Relaxed surfaces of YB6 (Pm-3m)

Miller indices refer to the conventional cell with roughly a = 4.1 Å. A slab's termination, or an adsorbate's site, needn't be the most stable one. Unless it was free, the lattice is the bulk crystal's, which may come from another functional.

A (111) slab (30 B and 5 Y atoms), relaxed in r2SCAN:
35
Lattice="5.7833 0 0 2.8917 5.0085 0 0 0 25.6835" pbc="T T F"
B 5.783 0.928 7.769
B 3.695 4.545 7.769
B 7.872 4.545 7.769
Y 2.892 1.669 8.367
B 5.783 2.343 8.542
B 4.921 3.837 8.542
B 6.646 3.837 8.542
B 4.914 2.837 9.989
B 6.653 2.837 9.989
B 5.783 4.343 9.989
Y 0 0 10.543
B 2.892 0.658 10.951
B 2.015 2.175 10.951
B 3.768 2.175 10.951
B 2.021 1.167 12.371
B 3.762 1.167 12.371
B 2.892 2.674 12.371
Y 5.783 3.339 12.842
B 0.87 0.502 13.312
B 4.913 0.502 13.312
B 2.892 4.004 13.312
B 5.783 1.012 14.733
B 3.768 4.503 14.733
B 7.799 4.503 14.733
Y 2.892 1.669 15.14
B 5.783 2.335 15.694
B 4.914 3.841 15.694
B 6.653 3.841 15.694
B 4.921 2.841 17.141
B 6.646 2.841 17.141
B 5.783 4.335 17.141
Y 0 0 17.317
B 2.892 0.742 17.914
B 2.088 2.133 17.914
B 3.695 2.133 17.914

A (110) slab (48 B and 8 Y atoms), relaxed in r2SCAN:
56
Lattice="5.7833 0 0 0 8.1788 0 0 0 26.8666" pbc="T T F"
B 2.892 0.817 7.698
B 2.892 7.362 7.698
Y 0 0 8.065
B 2.079 1.931 8.542
B 3.705 1.931 8.542
B 2.079 6.248 8.542
B 3.705 6.248 8.542
B 0.872 2.089 9.628
B 4.911 2.089 9.628
B 0.872 6.09 9.628
B 4.911 6.09 9.628
Y 2.892 4.089 10.141
B 0 0.828 10.545
B 0 3.275 10.53
B 0 4.904 10.53
B 0 7.35 10.545
Y 2.892 0 10.595
B 0.875 2.054 11.396
B 4.908 2.054 11.396
B 0.875 6.124 11.396
B 4.908 6.124 11.396
B 2.024 2.05 12.561
B 3.76 2.05 12.561
B 2.024 6.129 12.561
B 3.76 6.129 12.561
Y 0 0 13.35
B 2.892 0.817 13.431
B 2.892 3.272 13.435
B 2.892 4.907 13.435
B 2.892 7.362 13.431
Y 0 4.089 13.517
B 2.024 2.039 14.305
B 3.76 2.039 14.305
B 2.024 6.139 14.305
B 3.76 6.139 14.305
B 0.875 2.035 15.471
B 4.908 2.035 15.471
B 0.875 6.144 15.471
B 4.908 6.144 15.471
B 0 0.814 16.337
B 0 3.261 16.321
Y 2.892 4.089 16.271
B 0 4.918 16.321
B 0 7.365 16.337
Y 2.892 0 16.726
B 0.872 2 17.238
B 4.911 2 17.238
B 0.872 6.179 17.238
B 4.911 6.179 17.238
B 2.079 2.159 18.325
B 3.705 2.159 18.325
B 2.079 6.02 18.325
B 3.705 6.02 18.325
Y 0 4.089 18.802
B 2.892 3.273 19.169
B 2.892 4.906 19.169

A (100) slab (48 B and 8 Y atoms), relaxed in r2SCAN with the first 26 atoms held:
56
Lattice="4.0894 0 0 0 8.1788 0 0 0 31.6577" pbc="T T F"
B 2.045 2.045 12.553
B 2.045 6.134 12.553
B 2.045 0.813 13.784
B 0.813 2.045 13.784
B 3.276 2.045 13.784
B 2.045 3.276 13.784
B 2.045 4.903 13.784
B 0.813 6.134 13.784
B 3.276 6.134 13.784
B 2.045 7.365 13.784
B 2.045 2.045 15.015
B 2.045 6.134 15.015
Y 0 0 15.829
Y 0 4.089 15.829
B 2.045 2.045 16.642
B 2.045 6.134 16.642
B 2.045 0.813 17.874
B 0.813 2.045 17.874
B 3.276 2.045 17.874
B 2.045 3.276 17.874
B 2.045 4.903 17.874
B 0.813 6.134 17.874
B 3.276 6.134 17.874
B 2.045 7.365 17.874
B 2.045 2.045 19.105
B 2.045 6.134 19.105
Y 0 0 8.039
B 2.045 1.821 8.391
B 2.045 6.358 8.391
B 2.045 3.249 9.495
B 2.045 4.929 9.495
B 0.827 2.024 9.644
B 3.262 2.024 9.644
B 0.827 6.155 9.644
B 3.262 6.155 9.644
B 2.045 0.808 9.859
B 2.045 7.37 9.859
B 2.045 2.121 10.911
B 2.045 6.058 10.911
Y 0 4.089 11.324
Y 0 0 11.808
Y 0 4.089 19.849
Y 0 0 20.334
B 2.045 1.969 20.747
B 2.045 6.21 20.747
B 2.045 3.281 21.799
B 2.045 4.898 21.799
B 0.827 2.066 22.013
B 3.262 2.066 22.013
B 0.827 6.113 22.013
B 3.262 6.113 22.013
B 2.045 0.84 22.163
B 2.045 7.339 22.163
B 2.045 2.268 23.267
B 2.045 5.911 23.267
Y 0 4.089 23.618

A (211) slab (84 B and 14 Y atoms), relaxed in r2SCAN:
98
Lattice="7.0831 0 0 0 11.5666 0 0 0 26.9865" pbc="T T F"
Y 0.285 0.005 8.126
B 2.799 4.966 8.284
B 2.802 6.601 8.275
B 0.231 8.839 8.331
B 2.844 0.808 8.357
B 0.24 2.734 8.366
B 2.843 10.764 8.356
B 1.76 7.818 8.642
B 1.767 3.751 8.667
B 1.839 9.526 8.733
B 4.175 0.005 8.789
B 1.847 2.046 8.75
B 4.103 5.783 8.751
Y 4.571 3.053 9.237
Y 4.551 8.515 9.219
B 0.393 7.829 9.724
B 0.413 3.737 9.762
B 0.548 2.007 9.944
B 5.229 5.776 9.933
B 0.529 9.559 9.914
B 5.288 0.008 9.988
B 1.881 8.618 10.243
B 1.909 2.946 10.268
B 6.605 4.911 10.483
B 6.597 6.662 10.469
B 6.681 0.866 10.616
B 6.673 10.696 10.604
Y 2.118 5.805 10.836
Y 2.412 11.554 11.132
B 5.213 0.871 11.51
B 5.196 4.928 11.481
B 5.182 6.642 11.463
B 5.201 10.693 11.495
B 2.858 2.942 11.618
B 2.817 8.624 11.593
B 6.612 5.798 11.983
B 4.255 2.034 12.14
B 4.234 7.79 12.116
B 4.222 9.532 12.094
B 6.593 11.554 12.094
B 4.271 3.775 12.163
Y 0.033 8.703 12.647
Y 0.04 2.865 12.652
B 2.833 2.035 13.143
B 2.819 7.792 13.134
B 2.813 9.538 13.125
B 2.838 3.768 13.15
B 0.461 5.783 13.334
B 0.473 0.002 13.396
B 4.25 8.673 13.591
B 4.261 2.892 13.653
B 1.884 4.907 13.836
B 1.889 6.64 13.844
B 1.903 0.883 13.853
B 1.909 10.703 13.861
Y 4.682 5.81 14.335
Y 4.689 11.539 14.339
B 0.451 4.9 14.824
B 0.467 6.641 14.847
B 0.488 0.885 14.871
B 5.212 8.688 14.893
B 0.5 10.71 14.893
B 5.193 2.877 15.003
B 1.905 0.051 15.394
B 1.864 5.733 15.368
B 6.624 2.033 15.524
B 6.609 3.747 15.506
B 6.592 7.804 15.476
B 6.604 9.549 15.491
Y 2.31 8.688 15.854
Y 2.604 2.87 16.15
B 5.124 7.809 16.371
B 5.132 9.546 16.382
B 5.208 2.013 16.517
B 5.2 3.764 16.503
B 2.841 0.057 16.743
B 2.813 5.729 16.718
B 4.174 6.668 17.043
B 6.517 8.667 16.998
B 6.576 2.899 17.053
B 4.193 10.683 17.073
B 4.309 4.938 17.225
B 4.329 0.846 17.262
Y 0.151 5.622 17.75
Y 0.171 0.16 17.767
B 0.619 2.892 18.236
B 2.875 6.629 18.236
B 0.547 8.67 18.197
B 2.962 0.857 18.344
B 2.955 4.924 18.319
B 2.883 10.716 18.254
B 4.482 5.941 18.621
B 1.878 7.867 18.63
B 1.879 9.478 18.63
B 1.92 2.074 18.711
B 1.923 3.709 18.702
B 4.491 11.403 18.656
Y 4.437 8.67 18.861
